Relaxed structures: P63/mmc Be(0001) on R-3m Bi2Te3(0001)

27 cells of Be(0001) on 7 of Bi2Te3(0001), with [1-100] along [41-50]; the film is strained by −1.1% and −1.1% in the plane and +0.1% along its normal. The learned potential PET-MAD placed the film on the substrate, for up to three pairs of terminations. DFT then relaxed up to 6 Å on each side of the interface, with the rest of the substrate held and the rest of the film rigid, and the same atoms of each slab alone.

The interface (Be162Bi42Te63), relaxed in r2SCAN+rVV10:
267
Lattice="-2.1966 11.4138 0 -8.7864 -7.6092 0 0 0 53.76" pbc="T T F"
Te -8.779 -7.604 6.703
Te -6.583 -3.8 6.703
Te -8.779 0.005 6.703
Te -4.386 0.005 6.703
Te -6.583 3.81 6.703
Te -2.189 3.81 6.703
Te -4.386 7.614 6.703
Bi -8.78 -2.531 8.41
Bi -4.386 -2.531 8.41
Bi -6.583 1.273 8.41
Bi -2.19 1.273 8.41
Bi -8.78 5.078 8.41
Bi -4.386 5.078 8.41
Bi -2.19 8.882 8.41
Te -8.783 -5.069 10.474
Te -6.586 -1.264 10.474
Te -2.193 -1.264 10.474
Te -8.783 2.54 10.474
Te -4.39 2.54 10.474
Te -6.586 6.345 10.474
Te -2.193 6.345 10.474
Bi -6.59 -3.805 12.51
Bi -8.786 0 12.51
Bi -4.393 0 12.51
Bi 0 0 12.51
Bi -6.59 3.805 12.51
Bi -2.197 3.805 12.51
Bi -4.393 7.609 12.51
Te -8.786 -2.536 14.229
Te -4.393 -2.536 14.229
Te -6.59 1.268 14.229
Te -2.197 1.268 14.229
Te -8.786 5.073 14.229
Te -4.393 5.073 14.229
Te -2.197 8.877 14.229
Te -8.786 -5.073 17.242
Te -6.59 -1.268 17.242
Te -2.197 -1.268 17.242
Te -8.786 2.536 17.242
Te -4.393 2.536 17.242
Te -6.59 6.341 17.242
Te -2.197 6.341 17.242
Bi -6.59 -3.805 18.961
Bi -8.786 0 18.961
Bi -4.393 0 18.961
Bi 0 0 18.961
Bi -6.59 3.805 18.961
Bi -2.197 3.805 18.961
Bi -4.393 7.609 18.961
Te -8.786 -2.536 20.999
Te -4.393 -2.536 20.999
Te -6.59 1.268 20.999
Te -2.197 1.268 20.999
Te -8.786 5.073 20.999
Te -4.393 5.073 20.999
Te -2.197 8.877 20.999
Bi -8.786 -5.073 23.038
Bi -6.59 -1.268 23.038
Bi -2.197 -1.268 23.038
Bi -8.786 2.536 23.038
Bi -4.393 2.536 23.038
Bi -6.59 6.341 23.038
Bi -2.197 6.341 23.038
Te -6.59 -3.805 24.757
Te -8.786 0 24.757
Te -4.393 0 24.757
Te 0 0 24.757
Te -6.59 3.805 24.757
Te -2.197 3.805 24.757
Te -4.393 7.609 24.757
Te -8.786 -2.536 27.769
Te -4.393 -2.536 27.769
Te -6.59 1.268 27.769
Te -2.197 1.268 27.769
Te -8.786 5.073 27.769
Te -4.393 5.073 27.769
Te -2.197 8.877 27.769
Bi -8.786 -5.073 29.488
Bi -6.59 -1.268 29.488
Bi -2.197 -1.268 29.488
Bi -8.786 2.536 29.488
Bi -4.393 2.536 29.488
Bi -6.59 6.341 29.488
Bi -2.197 6.341 29.488
Te -6.591 -3.818 31.528
Te -8.789 -0.005 31.536
Te -4.402 0.006 31.524
Te -6.586 3.805 31.528
Te -2.196 3.801 31.502
Te -4.382 7.613 31.525
Te -2.197 11.409 31.536
Bi -8.793 -2.542 33.55
Bi -4.391 -2.54 33.535
Bi -2.203 1.265 33.547
Bi -4.386 5.069 33.547
Bi -6.597 1.29 33.56
Bi -8.805 5.057 33.561
Bi -2.178 8.869 33.567
Te -8.792 -5.095 35.328
Te -6.598 -1.282 35.278
Te -2.208 -1.255 35.295
Te -4.403 2.549 35.333
Te -6.569 6.343 35.284
Te -2.182 6.33 35.344
Te -8.787 2.534 35.367
Be -6.837 -1.591 37.929
Be -2.442 -0.737 37.944
Be -6.098 6.442 37.933
Be -8.29 -5.831 37.978
Be -9.782 1.783 38.035
Be -7.542 2.207 38.041
Be -5.387 2.642 37.998
Be -3.149 3.07 38.04
Be -2.444 5.153 38.02
Be -1.696 7.306 38.005
Be -7.545 -3.689 38.079
Be -5.376 -3.28 38.091
Be -9.022 -2.016 38.106
Be -4.627 -1.162 38.091
Be -8.305 0.099 38.087
Be -6.091 0.538 38.096
Be -3.899 0.92 38.069
Be -1.719 1.369 38.107
Be -0.995 3.499 38.051
Be -9.032 3.93 38.057
Be -6.828 4.317 38.083
Be -4.637 4.758 38.11
Be -8.317 6.024 38.092
Be -3.927 6.875 38.08
Be -5.37 8.545 38.088
Be -3.163 8.96 38.088
Be -2.432 11.099 38.087
Be -8.544 -4.544 39.842
Be -4.151 2.214 39.836
Be -2.688 6.446 39.84
Be -6.347 -4.124 39.915
Be -7.816 -2.433 39.892
Be -5.612 -2.011 39.873
Be -3.421 -1.59 39.877
Be -9.272 -0.743 39.898
Be -7.081 -0.313 39.865
Be -4.883 0.102 39.913
Be -2.686 0.529 39.894
Be -0.495 0.948 39.889
Be -8.544 1.371 39.869
Be -6.348 1.792 39.903
Be -1.954 2.639 39.903
Be -10.01 3.065 39.88
Be -7.811 3.488 39.88
Be -5.615 3.911 39.897
Be -3.423 4.335 39.896
Be -1.219 4.754 39.895
Be -9.274 5.177 39.902
Be -7.084 5.597 39.858
Be -4.88 6.021 39.894
Be -6.351 7.719 39.878
Be -4.151 8.134 39.911
Be -1.957 8.561 39.902
Be -3.416 10.247 39.861
Be -8.304 -5.817 41.678
Be -7.569 -3.701 41.699
Be -5.374 -3.277 41.702
Be -9.034 -2.01 41.707
Be -6.839 -1.586 41.672
Be -4.639 -1.167 41.704
Be -2.443 -0.74 41.673
Be -8.302 0.105 41.702
Be -6.104 0.526 41.703
Be -3.91 0.948 41.695
Be -1.712 1.372 41.707
Be -9.769 1.796 41.69
Be -7.57 2.214 41.69
Be -5.374 2.643 41.683
Be -3.175 3.061 41.69
Be -0.98 3.489 41.691
Be -9.032 3.909 41.692
Be -6.839 4.33 41.701
Be -4.642 4.754 41.707
Be -2.447 5.175 41.685
Be -8.303 6.023 41.705
Be -6.106 6.443 41.672
Be -3.909 6.867 41.7
Be -1.71 7.29 41.682
Be -5.374 8.556 41.702
Be -3.178 8.98 41.701
Be -2.443 11.094 41.703
Be -8.547 -4.545 43.504
Be -6.351 -4.123 43.504
Be -7.815 -2.432 43.504
Be -5.619 -2.009 43.504
Be -3.422 -1.586 43.504
Be -9.28 -0.741 43.504
Be -7.083 -0.318 43.504
Be -4.886 0.105 43.504
Be -2.69 0.527 43.504
Be -0.493 0.95 43.504
Be -8.547 1.373 43.504
Be -6.351 1.796 43.504
Be -4.154 2.218 43.504
Be -1.958 2.641 43.504
Be -10.012 3.064 43.504
Be -7.815 3.487 43.504
Be -5.619 3.909 43.504
Be -3.422 4.332 43.504
Be -1.225 4.755 43.504
Be -9.28 5.177 43.504
Be -7.083 5.6 43.504
Be -4.886 6.023 43.504
Be -2.69 6.446 43.504
Be -6.351 7.714 43.504
Be -4.154 8.137 43.504
Be -1.958 8.559 43.504
Be -3.422 10.25 43.504
Be -8.303 -5.811 45.29
Be -7.571 -3.697 45.29
Be -5.375 -3.275 45.29
Be -9.036 -2.007 45.29
Be -6.839 -1.584 45.29
Be -4.642 -1.161 45.29
Be -2.446 -0.738 45.29
Be -8.303 0.107 45.29
Be -6.107 0.53 45.29
Be -3.91 0.953 45.29
Be -1.714 1.375 45.29
Be -9.768 1.798 45.29
Be -7.571 2.221 45.29
Be -5.375 2.644 45.29
Be -3.178 3.066 45.29
Be -0.982 3.489 45.29
Be -9.036 3.912 45.29
Be -6.839 4.334 45.29
Be -4.642 4.757 45.29
Be -2.446 5.18 45.29
Be -8.303 6.025 45.29
Be -6.107 6.448 45.29
Be -3.91 6.871 45.29
Be -1.714 7.293 45.29
Be -5.375 8.562 45.29
Be -3.178 8.985 45.29
Be -2.446 11.098 45.29
Be -8.544 -4.543 47.125
Be -6.347 -4.12 47.125
Be -7.811 -2.429 47.125
Be -5.615 -2.007 47.125
Be -3.418 -1.584 47.125
Be -9.276 -0.739 47.125
Be -7.079 -0.316 47.125
Be -4.883 0.107 47.125
Be -2.686 0.53 47.125
Be -0.489 0.952 47.125
Be -8.544 1.375 47.125
Be -6.347 1.798 47.125
Be -4.15 2.221 47.125
Be -1.954 2.643 47.125
Be -10.008 3.066 47.125
Be -7.811 3.489 47.125
Be -5.615 3.912 47.125
Be -3.418 4.334 47.125
Be -1.222 4.757 47.125
Be -9.276 5.18 47.125
Be -7.079 5.602 47.125
Be -4.883 6.025 47.125
Be -2.686 6.448 47.125
Be -6.347 7.716 47.125
Be -4.15 8.139 47.125
Be -1.954 8.562 47.125
Be -3.418 10.253 47.125

The strained slab of P63/mmc Be(0001) alone (Be162), relaxed in r2SCAN+rVV10:
162
Lattice="-2.1966 11.4138 0 -8.7864 -7.6092 0 0 0 22.4" pbc="T T F"
Be -8.299 -5.816 6.621
Be -7.567 -3.702 6.621
Be -5.37 -3.28 6.621
Be -9.031 -2.011 6.621
Be -6.835 -1.589 6.621
Be -4.638 -1.166 6.621
Be -2.441 -0.743 6.621
Be -8.299 0.102 6.621
Be -6.102 0.525 6.621
Be -3.906 0.948 6.621
Be -1.709 1.37 6.621
Be -9.763 1.793 6.621
Be -7.567 2.216 6.621
Be -5.37 2.639 6.621
Be -3.174 3.061 6.621
Be -0.977 3.484 6.621
Be -9.031 3.907 6.621
Be -6.835 4.33 6.621
Be -4.638 4.752 6.621
Be -2.441 5.175 6.621
Be -8.299 6.021 6.621
Be -6.102 6.443 6.621
Be -3.906 6.866 6.621
Be -1.709 7.289 6.621
Be -5.37 8.557 6.621
Be -3.174 8.98 6.621
Be -2.441 11.093 6.621
Be -8.541 -4.549 8.468
Be -6.345 -4.126 8.468
Be -7.809 -2.435 8.468
Be -5.613 -2.013 8.468
Be -3.416 -1.59 8.468
Be -9.274 -0.744 8.468
Be -7.077 -0.322 8.468
Be -4.881 0.101 8.468
Be -2.684 0.524 8.468
Be -0.487 0.947 8.468
Be -8.541 1.369 8.468
Be -6.345 1.792 8.468
Be -4.148 2.215 8.468
Be -1.952 2.638 8.468
Be -10.006 3.06 8.468
Be -7.809 3.483 8.468
Be -5.613 3.906 8.468
Be -3.416 4.328 8.468
Be -1.22 4.751 8.468
Be -9.274 5.174 8.468
Be -7.077 5.597 8.468
Be -4.881 6.019 8.468
Be -2.684 6.442 8.468
Be -6.345 7.71 8.468
Be -4.148 8.133 8.468
Be -1.952 8.556 8.468
Be -3.416 10.247 8.468
Be -8.296 -5.819 10.28
Be -7.564 -3.705 10.28
Be -5.367 -3.282 10.28
Be -9.028 -2.014 10.28
Be -6.832 -1.591 10.28
Be -4.635 -1.169 10.28
Be -2.439 -0.746 10.28
Be -8.296 0.1 10.28
Be -6.1 0.522 10.28
Be -3.903 0.945 10.28
Be -1.706 1.368 10.28
Be -9.761 1.791 10.28
Be -7.564 2.213 10.28
Be -5.367 2.636 10.28
Be -3.171 3.059 10.28
Be -0.974 3.482 10.28
Be -9.028 3.904 10.28
Be -6.832 4.327 10.28
Be -4.635 4.75 10.28
Be -2.439 5.172 10.28
Be -8.296 6.018 10.28
Be -6.1 6.441 10.28
Be -3.903 6.863 10.28
Be -1.706 7.286 10.28
Be -5.367 8.554 10.28
Be -3.171 8.977 10.28
Be -2.439 11.091 10.28
Be -8.546 -4.55 12.089
Be -6.349 -4.127 12.089
Be -7.814 -2.436 12.089
Be -5.617 -2.013 12.089
Be -3.421 -1.59 12.089
Be -9.278 -0.745 12.089
Be -7.082 -0.322 12.089
Be -4.885 0.1 12.089
Be -2.689 0.523 12.089
Be -0.492 0.946 12.089
Be -8.546 1.369 12.089
Be -6.349 1.791 12.089
Be -4.153 2.214 12.089
Be -1.956 2.637 12.089
Be -10.011 3.06 12.089
Be -7.814 3.482 12.089
Be -5.617 3.905 12.089
Be -3.421 4.328 12.089
Be -1.224 4.751 12.089
Be -9.278 5.173 12.089
Be -7.082 5.596 12.089
Be -4.885 6.019 12.089
Be -2.689 6.441 12.089
Be -6.349 7.71 12.089
Be -4.153 8.132 12.089
Be -1.956 8.555 12.089
Be -3.421 10.246 12.089
Be -8.302 -5.815 13.875
Be -7.57 -3.702 13.875
Be -5.373 -3.279 13.875
Be -9.034 -2.011 13.875
Be -6.838 -1.588 13.875
Be -4.641 -1.165 13.875
Be -2.445 -0.743 13.875
Be -8.302 0.103 13.875
Be -6.106 0.526 13.875
Be -3.909 0.948 13.875
Be -1.712 1.371 13.875
Be -9.767 1.794 13.875
Be -7.57 2.217 13.875
Be -5.373 2.639 13.875
Be -3.177 3.062 13.875
Be -0.98 3.485 13.875
Be -9.034 3.907 13.875
Be -6.838 4.33 13.875
Be -4.641 4.753 13.875
Be -2.445 5.176 13.875
Be -8.302 6.021 13.875
Be -6.106 6.444 13.875
Be -3.909 6.867 13.875
Be -1.713 7.289 13.875
Be -5.373 8.558 13.875
Be -3.177 8.98 13.875
Be -2.445 11.094 13.875
Be -8.542 -4.547 15.709
Be -6.346 -4.125 15.709
Be -7.81 -2.434 15.709
Be -5.614 -2.011 15.709
Be -3.417 -1.588 15.709
Be -9.275 -0.743 15.709
Be -7.078 -0.32 15.709
Be -4.881 0.103 15.709
Be -2.685 0.525 15.709
Be -0.488 0.948 15.709
Be -8.542 1.371 15.709
Be -6.346 1.794 15.709
Be -4.149 2.216 15.709
Be -1.953 2.639 15.709
Be -10.007 3.062 15.709
Be -7.81 3.485 15.709
Be -5.614 3.907 15.709
Be -3.417 4.33 15.709
Be -1.22 4.753 15.709
Be -9.275 5.176 15.709
Be -7.078 5.598 15.709
Be -4.881 6.021 15.709
Be -2.685 6.444 15.709
Be -6.346 7.712 15.709
Be -4.149 8.135 15.709
Be -1.953 8.557 15.709
Be -3.417 10.248 15.709
